Relaxed surfaces of Ir4Ge5 (P-4c2)

Miller indices refer to the conventional cell with roughly a = 5.6 Å, c = 18.3 Å. A slab's termination, or an adsorbate's site, needn't be the most stable one. Unless it was free, the lattice is the bulk crystal's, which may come from another functional.

A (112) slab with OH added as an adsorbate (Ge40HIr32O), relaxed in RPBE with the first 39 atoms held:
74
Lattice="8.0851 0 0 0 20.3183 0 0 0 21.9925" pbc="T T F"
Ge 6.007 8.459 6.024
Ge 3.81 1.681 6.489
Ir 3.957 7.26 6.484
Ge 0.042 14.512 6.456
Ge 1.579 7.601 6.618
Ir 5.997 3.073 6.691
Ge 6.137 0.345 6.783
Ir 2.096 13.275 6.834
Ge 4.485 13.58 7.01
Ir 7.977 9.29 7.134
Ir 3.96 19.451 7.19
Ge 7.512 5.12 7.314
Ge 4.59 5.09 7.413
Ir 2.024 5.307 7.547
Ge 1.538 19.531 7.461
Ir 6.149 15.281 7.578
Ge 1.415 11.155 7.819
Ge 4.556 17.132 7.842
Ge 6.506 11.171 7.916
Ir 0.011 1.034 8.02
Ir 3.98 11.307 7.951
Ir 6.064 7.09 8.305
Ir 2.021 17.249 8.305
Ge 1.501 2.982 8.372
Ge 7.499 17.181 8.445
Ge 4.368 8.826 8.49
Ir 4.043 3.008 8.738
Ir 0 13.167 8.738
Ge 1.866 14.78 8.798
Ge 6.584 2.723 8.968
Ge 4.043 0.486 9.21
Ir 2.021 9.158 9.202
Ir 6.064 19.317 9.202
Ge 7.76 8.412 9.446
Ge 2.176 6.513 9.619
Ir 0 5.333 9.746
Ir 4.043 15.492 9.746
Ge 6.219 14.313 9.874
Ge 3.717 12.414 10.047
Ge 0.104 20.283 10.2
Ir 6.111 11.746 10.339
Ir 2.16 1.691 10.428
Ge 2.713 17.884 10.46
Ge 5.892 6.007 10.652
Ir 3.953 7.791 10.803
Ir 8.053 17.873 10.821
Ge 0.352 11.996 11.034
Ge 3.636 3.677 11.144
Ir 6.135 3.461 11.179
Ir 2.114 13.86 11.195
Ge 5.611 17.794 11.2
Ir 4.081 19.694 11.44
Ge 0.635 3.626 11.483
Ir 8.029 9.508 11.544
Ge 2.451 9.704 11.594
Ge 5.471 9.709 11.656
Ir 2.128 5.545 11.907
Ge 5.652 1.165 11.995
Ir 6.12 15.484 11.97
Ge 0.587 15.748 12.093
Ir 8.073 1.329 12.241
Ge 3.572 15.659 12.236
Ge 0.419 7.207 12.446
Ir 3.961 11.572 12.36
Ir 6.121 7.552 12.592
Ge 2.42 0.568 12.74
Ir 2.047 17.664 12.742
Ge 5.688 13.191 12.945
Ge 0.17 19.295 12.95
Ge 4.07 6.369 13.032
Ir 8.06 13.565 12.987
Ge 2.007 12.397 13.486
O 2.967 1.385 14.283
H 2.269 1.965 14.634

A (112) slab with OH added as an adsorbate (Ge40HIr32O), relaxed in RPBE with the first 39 atoms held:
74
Lattice="8.0851 0 0 0 20.3183 0 0 0 21.9925" pbc="T T F"
Ge 6.007 8.459 6.024
Ge 3.81 1.681 6.489
Ir 3.957 7.26 6.484
Ge 0.042 14.512 6.456
Ge 1.579 7.601 6.618
Ir 5.997 3.073 6.691
Ge 6.137 0.345 6.783
Ir 2.096 13.275 6.834
Ge 4.485 13.58 7.01
Ir 7.977 9.29 7.134
Ir 3.96 19.451 7.19
Ge 7.512 5.12 7.314
Ge 4.59 5.09 7.413
Ir 2.024 5.307 7.547
Ge 1.538 19.531 7.461
Ir 6.149 15.281 7.578
Ge 1.415 11.155 7.819
Ge 4.556 17.132 7.842
Ge 6.506 11.171 7.916
Ir 0.011 1.034 8.02
Ir 3.98 11.307 7.951
Ir 6.064 7.09 8.305
Ir 2.021 17.249 8.305
Ge 1.501 2.982 8.372
Ge 7.499 17.181 8.445
Ge 4.368 8.826 8.49
Ir 4.043 3.008 8.738
Ir 0 13.167 8.738
Ge 1.866 14.78 8.798
Ge 6.584 2.723 8.968
Ge 4.043 0.486 9.21
Ir 2.021 9.158 9.202
Ir 6.064 19.317 9.202
Ge 7.76 8.412 9.446
Ge 2.176 6.513 9.619
Ir 0 5.333 9.746
Ir 4.043 15.492 9.746
Ge 6.219 14.313 9.874
Ge 3.717 12.414 10.047
Ge 0.107 20.283 10.196
Ir 6.112 11.747 10.338
Ge 2.754 17.852 10.447
Ir 2.173 1.694 10.453
Ge 5.89 6.011 10.647
Ir 3.954 7.796 10.802
Ir 8.071 17.876 10.806
Ge 0.35 12.01 11.046
Ir 6.137 3.471 11.176
Ge 3.638 3.675 11.151
Ir 2.124 13.872 11.204
Ge 5.635 17.789 11.207
Ir 4.097 19.677 11.435
Ge 0.646 3.619 11.472
Ir 8.031 9.512 11.542
Ge 2.452 9.71 11.594
Ge 5.476 9.71 11.656
Ir 2.128 5.549 11.904
Ge 5.654 1.169 11.956
Ir 6.131 15.482 11.973
Ge 0.613 15.778 12.099
Ir 8.071 1.322 12.227
Ge 3.576 15.68 12.243
Ge 0.421 7.211 12.441
Ir 3.969 11.571 12.359
Ir 6.122 7.552 12.589
Ir 2.071 17.752 12.728
Ge 2.377 0.448 12.756
Ge 5.708 13.185 12.934
Ge 4.071 6.37 13.032
Ir 8.077 13.592 12.996
Ge 0.108 19.28 12.952
Ge 2.023 12.415 13.486
O 2.744 1.256 14.36
H 3.49 0.794 14.779

A (112) slab with OH added as an adsorbate (Ge40HIr32O), relaxed in RPBE with the first 39 atoms held:
74
Lattice="8.0851 0 0 0 20.3183 0 0 0 21.9925" pbc="T T F"
Ge 6.007 8.459 6.024
Ge 3.81 1.681 6.489
Ir 3.957 7.26 6.484
Ge 0.042 14.512 6.456
Ge 1.579 7.601 6.618
Ir 5.997 3.073 6.691
Ge 6.137 0.345 6.783
Ir 2.096 13.275 6.834
Ge 4.485 13.58 7.01
Ir 7.977 9.29 7.134
Ir 3.96 19.451 7.19
Ge 7.512 5.12 7.314
Ge 4.59 5.09 7.413
Ir 2.024 5.307 7.547
Ge 1.538 19.531 7.461
Ir 6.149 15.281 7.578
Ge 1.415 11.155 7.819
Ge 4.556 17.132 7.842
Ge 6.506 11.171 7.916
Ir 0.011 1.034 8.02
Ir 3.98 11.307 7.951
Ir 6.064 7.09 8.305
Ir 2.021 17.249 8.305
Ge 1.501 2.982 8.372
Ge 7.499 17.181 8.445
Ge 4.368 8.826 8.49
Ir 4.043 3.008 8.738
Ir 0 13.167 8.738
Ge 1.866 14.78 8.798
Ge 6.584 2.723 8.968
Ge 4.043 0.486 9.21
Ir 2.021 9.158 9.202
Ir 6.064 19.317 9.202
Ge 7.76 8.412 9.446
Ge 2.176 6.513 9.619
Ir 0 5.333 9.746
Ir 4.043 15.492 9.746
Ge 6.219 14.313 9.874
Ge 3.717 12.414 10.047
Ge 0.079 20.306 10.214
Ir 2.161 1.665 10.423
Ir 6.109 11.759 10.351
Ge 2.754 17.754 10.491
Ge 5.891 6.013 10.651
Ir 3.957 7.799 10.799
Ir 8.074 17.898 10.758
Ge 3.61 3.666 11.137
Ge 0.339 12.032 11.084
Ge 5.619 17.735 11.137
Ir 6.115 3.478 11.167
Ir 2.133 13.879 11.215
Ir 4.109 19.66 11.432
Ge 0.615 3.642 11.53
Ir 8.045 9.514 11.54
Ge 2.467 9.731 11.582
Ge 5.481 9.72 11.666
Ir 2.131 5.547 11.906
Ge 5.617 1.19 11.967
Ir 6.264 15.493 11.954
Ge 0.691 15.804 12.046
Ir 8.034 1.357 12.251
Ge 3.892 15.105 12.319
Ge 0.428 7.215 12.437
Ir 3.974 11.581 12.372
Ge 2.14 0.174 12.563
Ir 6.129 7.56 12.588
Ir 1.975 17.927 12.763
Ge 4.073 6.386 13.024
Ir 0.044 13.622 13.035
Ge 7.906 19.193 12.983
Ge 5.83 13.046 13.052
Ge 2.009 12.347 13.536
O 3.345 16.429 13.701
H 4.17 16.88 13.962
